Relaxed structures from a DFT study of S on Mo's site at the 1/2⟨111⟩ edge dislocation in Mo (Im-3m)

They can include metastable forms and reference structures, such as a clean host or a free molecule. Learned potentials proposed many of the starting structures, and made any amorphous part.

The defect in the dipole's cell (Mo608S), relaxed in PBEsol with the first 427 atoms held:
609
Lattice="39.4671 0 0 0.48 30.9928 -2.5555 0 0 7.6665" pbc="T T T"
Mo 0.737 15.525 -1.279
Mo 19.166 15.548 -1.276
Mo 3.352 15.666 -1.283
Mo 16.553 15.688 -1.271
Mo 5.978 15.79 -1.285
Mo 13.926 15.808 -1.269
Mo 8.623 15.868 -1.281
Mo 11.278 15.875 -1.274
Mo 3.249 20.169 -1.292
Mo 16.651 20.191 -1.264
Mo 5.921 20.255 -1.288
Mo 8.605 20.305 -1.281
Mo 11.294 20.31 -1.274
Mo 13.979 20.27 -1.267
Mo 19.516 24.539 -1.283
Mo 39.84 24.508 -1.276
Mo 3.116 24.606 -1.279
Mo 16.776 24.633 -1.279
Mo 5.853 24.684 -1.278
Mo 8.585 24.732 -1.278
Mo 11.314 24.739 -1.277
Mo 14.043 24.704 -1.277
Mo 22.545 28.731 -1.287
Mo 36.798 28.696 -1.271
Mo 39.632 28.833 -1.274
Mo 19.711 28.874 -1.284
Mo 2.982 28.958 -1.275
Mo 16.897 29.002 -1.282
Mo 5.782 29.067 -1.276
Mo 8.563 29.141 -1.276
Mo 14.105 29.103 -1.283
Mo 11.332 29.156 -1.281
Mo 7.921 9.15 -0.061
Mo 0.536 0.027 -0.001
Mo 17.433 0.123 -0.001
Mo 3.369 0.162 -0.002
Mo 6.193 0.287 -0.003
Mo 14.602 0.259 -0.001
Mo 8.998 0.365 -0.001
Mo 11.792 0.355 -0.001
Mo 26 4.092 0.002
Mo 28.751 4.053 -0.001
Mo 31.499 4.063 -0.003
Mo 34.255 4.121 -0.004
Mo 23.237 4.174 0.003
Mo 37.024 4.211 -0.005
Mo 0.342 4.321 -0.009
Mo 20.457 4.281 0.006
Mo 3.151 4.448 -0.015
Mo 17.654 4.41 0.012
Mo 6.005 4.602 -0.018
Mo 14.806 4.567 0.015
Mo 11.882 4.737 0
Mo 8.942 4.756 -0.001
Mo 26.061 8.509 -0.007
Mo 28.769 8.474 -0.003
Mo 31.477 8.481 0.001
Mo 34.185 8.527 0.005
Mo 23.36 8.578 -0.009
Mo 36.887 8.604 0.007
Mo 20.668 8.673 -0.008
Mo 39.581 8.703 0.005
Mo 2.783 8.817 0
Mo 17.996 8.785 -0.003
Mo 15.368 8.926 0.015
Mo 5.402 8.957 -0.021
Mo 10.372 9.237 0.008
Mo 39.395 13.207 0.009
Mo 2.541 13.349 0.006
Mo 18.233 13.32 -0.008
Mo 5.145 13.5 0.004
Mo 15.631 13.474 -0.004
Mo 7.76 13.626 0.002
Mo 13.021 13.609 -0.001
Mo 10.391 13.67 0
Mo 2.426 17.883 -0.013
Mo 18.353 17.864 0.012
Mo 5.066 17.995 -0.012
Mo 15.719 17.981 0.014
Mo 7.724 18.072 -0.007
Mo 10.396 18.096 0.002
Mo 13.065 18.064 0.01
Mo 2.286 22.367 -0.008
Mo 15.813 22.448 0.007
Mo 18.508 22.36 0.006
Mo 4.986 22.452 -0.007
Mo 7.693 22.509 -0.004
Mo 10.401 22.529 0.001
Mo 13.109 22.507 0.004
Mo 21.483 26.634 -0.013
Mo 38.8 26.642 0.008
Mo 2.124 26.756 0.004
Mo 18.688 26.756 -0.007
Mo 4.898 26.854 0.002
Mo 7.657 26.924 0.001
Mo 10.407 26.95 0
Mo 13.156 26.926 -0.003
Mo 15.914 26.857 -0.004
Mo 30.145 30.628 -0.002
Mo 27.348 30.669 -0.003
Mo 32.944 30.681 0
Mo 24.531 30.783 -0.001
Mo 35.763 30.797 -0.001
Mo 21.696 30.924 -0.001
Mo 38.594 30.931 -0.001
Mo 12.836 9.119 0.058
Mo 4.847 6.682 1.25
Mo 7.726 6.818 1.226
Mo 30.587 1.847 1.276
Mo 25.041 1.926 1.281
Mo 27.819 1.855 1.279
Mo 33.362 1.905 1.274
Mo 22.242 2.038 1.281
Mo 36.157 2.006 1.274
Mo 38.969 2.127 1.272
Mo 19.421 2.17 1.283
Mo 2.33 2.26 1.269
Mo 16.58 2.319 1.285
Mo 5.179 2.408 1.269
Mo 8.033 2.543 1.271
Mo 13.721 2.477 1.281
Mo 10.875 2.571 1.279
Mo 25.12 6.316 1.276
Mo 27.85 6.268 1.276
Mo 30.578 6.262 1.276
Mo 33.309 6.298 1.277
Mo 22.385 6.396 1.278
Mo 36.044 6.367 1.277
Mo 19.643 6.496 1.283
Mo 38.785 6.46 1.275
Mo 2.066 6.567 1.267
Mo 16.886 6.612 1.296
Mo 14.068 6.742 1.31
Mo 11.056 6.852 1.3
Mo 22.534 10.842 1.262
Mo 38.594 10.906 1.29
Mo 1.764 11.03 1.288
Mo 19.887 10.957 1.265
Mo 17.268 11.093 1.27
Mo 4.369 11.178 1.281
Mo 14.681 11.264 1.281
Mo 6.945 11.353 1.271
Mo 12.107 11.42 1.286
Mo 9.524 11.462 1.274
Mo 1.608 15.573 1.275
Mo 17.425 15.642 1.284
Mo 4.225 15.71 1.271
Mo 6.857 15.822 1.271
Mo 14.804 15.772 1.287
Mo 9.509 15.879 1.276
Mo 12.163 15.86 1.284
Mo 1.477 20.097 1.264
Mo 4.138 20.201 1.263
Mo 14.872 20.248 1.29
Mo 17.538 20.157 1.291
Mo 6.814 20.276 1.27
Mo 9.502 20.311 1.276
Mo 12.19 20.302 1.284
Mo 1.288 24.542 1.279
Mo 4.029 24.635 1.277
Mo 17.689 24.604 1.276
Mo 6.765 24.704 1.276
Mo 9.495 24.739 1.278
Mo 12.223 24.732 1.278
Mo 14.953 24.684 1.278
Mo 23.495 28.68 1.269
Mo 37.745 28.743 1.284
Mo 20.653 28.828 1.27
Mo 1.106 28.876 1.282
Mo 3.917 28.997 1.28
Mo 17.833 28.961 1.272
Mo 6.712 29.097 1.28
Mo 12.255 29.145 1.275
Mo 15.033 29.074 1.272
Mo 9.486 29.154 1.278
Mo 37.95 4.246 2.55
Mo 1.275 4.361 2.545
Mo 4.096 4.495 2.539
Mo 6.971 4.659 2.537
Mo 26.964 8.493 2.55
Mo 21.564 8.639 2.547
Mo 24.26 8.552 2.547
Mo 6.254 9.014 2.521
Mo 8.748 9.203 2.507
Mo 19.102 13.271 2.546
Mo 3.303 17.923 2.542
Mo 5.95 18.025 2.544
Mo 3.185 22.398 2.547
Mo 5.887 22.475 2.549
Mo 19.617 26.718 2.547
Mo 1.48 0.072 2.554
Mo 18.378 0.075 2.554
Mo 4.312 0.206 2.554
Mo 15.544 0.216 2.554
Mo 7.13 0.321 2.553
Mo 12.727 0.331 2.556
Mo 9.93 0.373 2.554
Mo 24.16 4.143 2.558
Mo 26.917 4.074 2.557
Mo 29.666 4.051 2.554
Mo 32.417 4.078 2.552
Mo 35.176 4.148 2.552
Mo 21.386 4.243 2.561
Mo 18.592 4.365 2.566
Mo 15.761 4.51 2.57
Mo 12.871 4.684 2.567
Mo 9.923 4.78 2.555
Mo 29.671 8.472 2.554
Mo 32.38 8.492 2.558
Mo 35.087 8.55 2.561
Mo 37.787 8.635 2.562
Mo 1.008 8.739 2.56
Mo 18.882 8.746 2.551
Mo 3.665 8.86 2.552
Mo 16.235 8.876 2.562
Mo 13.665 9.045 2.599
Mo 11.18 9.222 2.593
Mo 0.801 13.253 2.564
Mo 3.409 13.399 2.561
Mo 16.498 13.422 2.551
Mo 6.015 13.547 2.559
Mo 13.892 13.569 2.553
Mo 8.635 13.652 2.557
Mo 11.269 13.661 2.556
Mo 16.6 17.945 2.569
Mo 13.952 18.041 2.567
Mo 8.614 18.086 2.55
Mo 11.287 18.092 2.56
Mo 16.712 22.421 2.562
Mo 8.596 22.52 2.553
Mo 11.304 22.526 2.557
Mo 14.012 22.491 2.56
Mo 39.732 26.682 2.562
Mo 3.05 26.791 2.558
Mo 16.837 26.826 2.55
Mo 5.819 26.882 2.557
Mo 8.574 26.938 2.556
Mo 11.323 26.948 2.554
Mo 14.074 26.907 2.552
Mo 28.282 30.645 2.554
Mo 31.076 30.636 2.555
Mo 25.472 30.74 2.554
Mo 33.881 30.716 2.556
Mo 36.706 30.841 2.555
Mo 22.642 30.876 2.555
Mo 39.539 30.976 2.555
Mo 28.742 1.844 3.833
Mo 25.969 1.896 3.836
Mo 31.511 1.86 3.83
Mo 34.292 1.935 3.829
Mo 23.177 1.997 3.836
Mo 37.092 2.045 3.829
Mo 20.364 2.124 3.837
Mo 0.443 2.17 3.827
Mo 3.277 2.308 3.824
Mo 17.53 2.267 3.84
Mo 14.674 2.425 3.839
Mo 6.132 2.458 3.825
Mo 8.98 2.568 3.826
Mo 11.822 2.555 3.837
Mo 26.031 6.296 3.831
Mo 28.759 6.262 3.831
Mo 31.488 6.269 3.831
Mo 34.22 6.318 3.832
Mo 23.297 6.366 3.832
Mo 36.957 6.397 3.832
Mo 0.233 6.494 3.828
Mo 20.558 6.461 3.835
Mo 2.987 6.605 3.816
Mo 17.809 6.572 3.845
Mo 5.788 6.724 3.801
Mo 8.73 6.847 3.791
Mo 36.823 10.834 3.845
Mo 20.767 10.916 3.819
Mo 39.476 10.945 3.845
Mo 18.138 11.045 3.824
Mo 2.636 11.076 3.842
Mo 5.231 11.236 3.833
Mo 15.54 11.203 3.832
Mo 7.805 11.399 3.826
Mo 12.967 11.376 3.841
Mo 10.387 11.468 3.835
Mo 2.48 15.62 3.828
Mo 18.296 15.595 3.837
Mo 15.679 15.732 3.841
Mo 5.101 15.752 3.825
Mo 7.739 15.848 3.828
Mo 13.045 15.837 3.841
Mo 10.394 15.881 3.835
Mo 2.362 20.134 3.819
Mo 18.423 20.121 3.846
Mo 5.028 20.23 3.821
Mo 15.762 20.221 3.846
Mo 7.709 20.293 3.827
Mo 10.398 20.313 3.834
Mo 13.085 20.288 3.841
Mo 2.202 24.575 3.833
Mo 18.602 24.572 3.83
Mo 4.942 24.661 3.832
Mo 7.675 24.72 3.832
Mo 10.405 24.741 3.833
Mo 13.133 24.72 3.833
Mo 15.864 24.66 3.832
Mo 35.848 28.646 3.84
Mo 21.598 28.781 3.825
Mo 38.689 28.789 3.839
Mo 2.045 28.918 3.836
Mo 18.771 28.919 3.827
Mo 4.851 29.034 3.835
Mo 15.964 29.04 3.828
Mo 7.638 29.122 3.835
Mo 13.179 29.128 3.829
Mo 10.409 29.159 3.832
Mo 15.018 6.695 3.86
Mo 12.106 6.833 3.881
Mo 19.324 0.027 5.11
Mo 2.425 0.117 5.11
Mo 5.254 0.248 5.109
Mo 16.488 0.17 5.109
Mo 8.065 0.348 5.109
Mo 13.663 0.298 5.111
Mo 10.86 0.369 5.109
Mo 25.081 4.116 5.113
Mo 27.834 4.061 5.111
Mo 30.582 4.054 5.108
Mo 33.335 4.097 5.107
Mo 22.313 4.207 5.115
Mo 36.099 4.179 5.106
Mo 19.526 4.322 5.119
Mo 38.878 4.283 5.103
Mo 2.211 4.403 5.099
Mo 5.047 4.546 5.093
Mo 16.71 4.458 5.126
Mo 13.843 4.626 5.127
Mo 7.948 4.712 5.099
Mo 10.895 4.772 5.108
Mo 25.16 8.528 5.103
Mo 27.866 8.482 5.106
Mo 30.574 8.474 5.11
Mo 33.283 8.508 5.114
Mo 22.462 8.607 5.102
Mo 35.988 8.576 5.117
Mo 19.774 8.708 5.104
Mo 38.685 8.668 5.117
Mo 1.898 8.776 5.114
Mo 17.114 8.829 5.112
Mo 4.54 8.907 5.101
Mo 14.512 8.981 5.139
Mo 7.095 9.082 5.061
Mo 9.574 9.234 5.087
Mo 19.972 13.224 5.099
Mo 1.672 13.3 5.119
Mo 4.277 13.45 5.115
Mo 17.365 13.37 5.104
Mo 14.762 13.523 5.107
Mo 6.886 13.59 5.114
Mo 12.146 13.64 5.111
Mo 9.513 13.667 5.112
Mo 1.55 17.84 5.099
Mo 17.478 17.906 5.124
Mo 4.184 17.96 5.098
Mo 14.837 18.013 5.123
Mo 6.836 18.051 5.101
Mo 9.504 18.094 5.109
Mo 12.177 18.081 5.118
Mo 1.388 22.334 5.103
Mo 4.085 22.426 5.103
Mo 17.611 22.392 5.118
Mo 6.79 22.494 5.105
Mo 9.499 22.527 5.11
Mo 12.207 22.519 5.113
Mo 14.913 22.471 5.117
Mo 37.864 26.6 5.121
Mo 1.196 26.72 5.116
Mo 20.548 26.677 5.101
Mo 3.974 26.824 5.113
Mo 17.761 26.792 5.105
Mo 6.739 26.905 5.112
Mo 9.491 26.947 5.111
Mo 12.239 26.94 5.108
Mo 14.993 26.884 5.107
Mo 29.214 30.631 5.111
Mo 26.411 30.701 5.109
Mo 32.009 30.654 5.112
Mo 23.587 30.829 5.11
Mo 34.821 30.755 5.111
Mo 37.65 30.886 5.111
Mo 20.75 30.972 5.11
Mo 12.011 9.179 5.168
Mo 6.746 6.771 6.35
Mo 29.665 1.842 6.388
Mo 26.895 1.872 6.391
Mo 32.435 1.88 6.385
Mo 24.11 1.959 6.391
Mo 35.223 1.969 6.385
Mo 21.304 2.08 6.392
Mo 38.03 2.085 6.383
Mo 1.385 2.214 6.382
Mo 18.477 2.218 6.394
Mo 4.227 2.357 6.38
Mo 15.628 2.372 6.396
Mo 7.084 2.505 6.384
Mo 12.77 2.521 6.391
Mo 9.927 2.575 6.386
Mo 24.209 6.34 6.387
Mo 26.94 6.28 6.386
Mo 29.668 6.26 6.387
Mo 32.398 6.281 6.387
Mo 35.132 6.341 6.387
Mo 21.472 6.427 6.389
Mo 37.871 6.428 6.387
Mo 1.149 6.53 6.381
Mo 18.727 6.533 6.397
Mo 3.913 6.644 6.367
Mo 15.956 6.653 6.412
Mo 13.098 6.794 6.433
Mo 9.837 6.851 6.375
Mo 21.649 10.878 6.373
Mo 37.71 10.868 6.401
Mo 0.888 10.987 6.401
Mo 19.011 11 6.377
Mo 3.505 11.125 6.396
Mo 16.403 11.146 6.383
Mo 6.089 11.297 6.385
Mo 13.826 11.325 6.396
Mo 8.665 11.438 6.381
Mo 11.248 11.452 6.396
Mo 27.192 19.612 -1.294
S 29.681 19.607 -1.279
Mo 32.174 19.596 -1.265
Mo 24.557 19.793 -1.283
Mo 34.809 19.77 -1.276
Mo 37.423 19.929 -1.286
Mo 21.944 19.954 -1.272
Mo 0.588 20.057 -1.29
Mo 19.311 20.083 -1.267
Mo 27.988 24.168 -1.297
Mo 31.339 24.156 -1.264
Mo 25.061 24.301 -1.307
Mo 22.269 24.424 -1.294
Mo 37.084 24.395 -1.263
Mo 28.257 28.44 -1.284
Mo 31.093 28.43 -1.273
Mo 33.944 28.546 -1.273
Mo 25.403 28.572 -1.285
Mo 34.285 24.277 -1.248
Mo 28.901 21.713 -0.067
Mo 26.432 21.947 -0.057
Mo 28.786 12.91 -0.007
Mo 31.459 12.916 0.003
Mo 26.124 12.965 -0.01
Mo 34.121 12.981 0.007
Mo 23.473 13.056 -0.015
Mo 36.767 13.083 0.011
Mo 20.846 13.181 -0.012
Mo 31.441 17.323 0.007
Mo 26.198 17.441 -0.002
Mo 28.818 17.354 -0.015
Mo 34.046 17.469 -0.005
Mo 23.586 17.581 -0.001
Mo 36.651 17.613 -0.007
Mo 20.975 17.729 0.006
Mo 39.267 17.752 -0.01
Mo 33.804 21.986 0.038
Mo 23.85 22.119 -0.016
Mo 36.399 22.137 0.003
Mo 21.195 22.252 0.001
Mo 39.06 22.262 -0.005
Mo 30.155 26.211 -0.002
Mo 27.212 26.31 -0.011
Mo 33.102 26.342 0.014
Mo 24.316 26.487 -0.017
Mo 35.98 26.507 0.015
Mo 31.316 21.863 0.103
Mo 30.525 19.537 1.239
Mo 29.017 24.109 1.241
Mo 26.009 24.257 1.24
Mo 27.883 10.701 1.271
Mo 30.57 10.689 1.277
Mo 33.258 10.729 1.285
Mo 25.2 10.752 1.264
Mo 35.935 10.803 1.289
Mo 30.56 15.119 1.28
Mo 25.273 15.233 1.266
Mo 27.916 15.153 1.264
Mo 33.204 15.191 1.285
Mo 35.839 15.3 1.281
Mo 22.652 15.36 1.27
Mo 38.46 15.433 1.279
Mo 20.037 15.501 1.276
Mo 27.958 19.569 1.309
Mo 25.401 19.734 1.261
Mo 33.093 19.661 1.281
Mo 35.681 19.826 1.276
Mo 22.815 19.906 1.277
Mo 20.188 20.042 1.287
Mo 38.299 19.973 1.267
Mo 32.354 24.179 1.322
Mo 35.224 24.318 1.303
Mo 23.191 24.383 1.256
Mo 38.005 24.433 1.287
Mo 20.432 24.501 1.27
Mo 29.2 28.425 1.276
Mo 26.357 28.519 1.273
Mo 32.04 28.458 1.283
Mo 34.896 28.594 1.283
Mo 27.007 12.936 2.546
Mo 24.354 13.022 2.541
Mo 21.72 13.137 2.542
Mo 37.523 17.658 2.549
Mo 0.672 17.797 2.545
Mo 27.238 21.885 2.468
Mo 24.709 22.071 2.531
Mo 0.488 22.298 2.549
Mo 25.273 26.43 2.538
Mo 22.423 26.587 2.541
Mo 29.676 12.913 2.553
Mo 32.348 12.931 2.559
Mo 35.005 13.012 2.565
Mo 37.645 13.123 2.566
Mo 29.68 17.334 2.552
Mo 27.055 17.385 2.552
Mo 32.308 17.373 2.554
Mo 24.448 17.531 2.556
Mo 34.917 17.512 2.551
Mo 21.845 17.681 2.559
Mo 19.23 17.821 2.565
Mo 29.689 21.744 2.552
Mo 32.133 21.866 2.646
Mo 34.656 22.047 2.58
Mo 22.082 22.212 2.554
Mo 37.28 22.185 2.556
Mo 19.407 22.325 2.56
Mo 28.205 26.249 2.557
Mo 31.134 26.237 2.552
Mo 34.071 26.403 2.572
Mo 36.923 26.554 2.569
Mo 26.093 10.732 3.82
Mo 28.779 10.69 3.828
Mo 31.467 10.699 3.834
Mo 34.153 10.747 3.842
Mo 23.421 10.809 3.818
Mo 28.798 15.121 3.824
Mo 31.442 15.147 3.841
Mo 26.156 15.202 3.82
Mo 34.089 15.22 3.84
Mo 23.525 15.315 3.826
Mo 36.714 15.343 3.837
Mo 20.908 15.453 3.83
Mo 39.332 15.48 3.833
Mo 31.408 19.556 3.797
Mo 26.273 19.679 3.826
Mo 33.966 19.711 3.847
Mo 23.686 19.851 3.832
Mo 36.552 19.881 3.832
Mo 21.068 19.999 3.842
Mo 39.179 20.016 3.821
Mo 26.985 24.197 3.79
Mo 24.125 24.344 3.807
Mo 21.349 24.464 3.823
Mo 38.923 24.471 3.839
Mo 30.15 28.422 3.834
Mo 27.309 28.474 3.827
Mo 32.991 28.497 3.836
Mo 24.45 28.624 3.826
Mo 28.838 19.542 3.865
Mo 30.296 24.108 3.863
Mo 33.335 24.235 3.873
Mo 36.16 24.356 3.855
Mo 28.055 21.876 5.005
Mo 27.895 12.92 5.102
Mo 30.568 12.908 5.112
Mo 25.236 12.99 5.098
Mo 33.232 12.958 5.115
Mo 35.887 13.045 5.121
Mo 22.596 13.096 5.097
Mo 38.52 13.165 5.121
Mo 27.921 17.332 5.099
Mo 30.543 17.349 5.119
Mo 33.166 17.426 5.108
Mo 25.318 17.487 5.112
Mo 22.716 17.634 5.115
Mo 35.78 17.56 5.109
Mo 38.394 17.705 5.103
Mo 20.102 17.775 5.119
Mo 25.564 22.01 5.075
Mo 35.513 22.093 5.127
Mo 22.964 22.164 5.107
Mo 38.166 22.224 5.109
Mo 20.302 22.289 5.114
Mo 29.185 26.216 5.111
Mo 32.128 26.291 5.121
Mo 26.24 26.366 5.095
Mo 23.367 26.539 5.095
Mo 35.029 26.457 5.127
Mo 30.471 21.699 5.173
Mo 32.936 21.924 5.171
Mo 26.986 10.712 6.38
Mo 29.674 10.69 6.386
Mo 32.364 10.709 6.392
Mo 24.311 10.781 6.373
Mo 35.043 10.776 6.4
Mo 29.679 15.123 6.385
Mo 27.028 15.161 6.382
Mo 32.331 15.153 6.389
Mo 24.396 15.272 6.378
Mo 34.967 15.257 6.394
Mo 21.778 15.407 6.383
Mo 37.588 15.388 6.391
